Relaxed structures: Pm-3m BaMoO3(111) on Fm-3m Au(111)

1 cell of BaMoO3(111) on 4 of Au(111), with [01-1] along [10-1]; the film is strained by +2.0% and +2.0% in the plane and −1.4% along its normal. The learned potential PET-MAD placed the film on the substrate, for up to three pairs of terminations. DFT then relaxed up to 6 Å on each side of the interface, with the rest of the substrate held and the rest of the film rigid, and the same atoms of each slab alone.

The interface (20 Au, 5 Ba, 5 Mo and 15 O atoms), relaxed in r2SCAN+rVV10:
45
Lattice="5.8147 0 0 -2.9074 5.0357 0 0 0 35.84" pbc="T T F"
Au 0.001 1.676 6.975
Au 2.909 1.676 6.975
Au -1.452 4.194 6.975
Au 1.455 4.194 6.975
Au 1.454 2.514 9.403
Au 4.361 2.514 9.403
Au 0 5.032 9.403
Au 2.908 5.032 9.403
Au 1.454 0.839 11.774
Au 4.361 0.839 11.774
Au 0 3.357 11.774
Au 2.907 3.357 11.774
Au 0.018 1.674 14.125
Au 2.926 1.672 14.139
Au -1.438 4.191 14.121
Au 1.47 4.189 14.125
Au -2.879 5.026 16.539
Au 2.941 0.007 16.581
Au -1.436 2.496 16.581
Au 1.511 2.492 16.581
Mo 0.041 3.344 18.738
Ba 2.937 1.672 19.639
O 0.028 1.678 19.689
O -1.405 4.179 19.708
O 1.476 4.189 19.689
Mo -2.881 5.031 20.767
O 1.473 0.846 21.955
O 4.364 0.85 21.951
Ba 0.01 3.361 22.028
O 2.92 3.353 21.955
Mo 2.909 1.689 23.115
Ba -0.002 0.012 24.25
O 2.908 0.013 24.249
O 1.452 2.528 24.249
O -1.46 2.53 24.251
Mo -0.004 3.369 25.36
O -0.007 1.721 26.512
O -1.431 4.195 26.512
O 1.428 4.194 26.513
Ba 2.903 1.689 26.623
Mo 5.807 0.009 27.844
O 1.36 0.805 28.696
O 4.44 0.798 28.703
O 2.909 3.466 28.701
Ba -0.005 3.368 28.807

The strained slab of Pm-3m BaMoO3(111) alone (5 Ba, 5 Mo and 15 O atoms), relaxed in r2SCAN+rVV10:
25
Lattice="5.8147 0 0 -2.9074 5.0357 0 0 0 23.04" pbc="T T F"
Mo 0.019 3.359 6.59
O 0.029 1.609 7.166
O -1.491 4.231 7.159
O 1.539 4.226 7.166
Ba 2.926 1.681 7.407
Mo 0.016 0.004 8.397
O 4.35 0.859 9.549
O 1.49 0.852 9.552
O 2.924 3.337 9.551
Ba 0.016 3.359 9.729
Mo 2.921 1.682 10.766
Ba 0.009 0.006 11.896
O 2.919 0.007 11.895
O -1.449 2.524 11.897
O 1.463 2.522 11.895
Mo 0.007 3.363 13.006
O 0.004 1.715 14.157
O -1.42 4.189 14.157
O 1.439 4.189 14.159
Ba 2.914 1.683 14.269
Mo 0.004 0.003 15.489
O 1.371 0.8 16.341
O 4.451 0.792 16.349
O 2.92 3.46 16.347
Ba 0.006 3.362 16.452
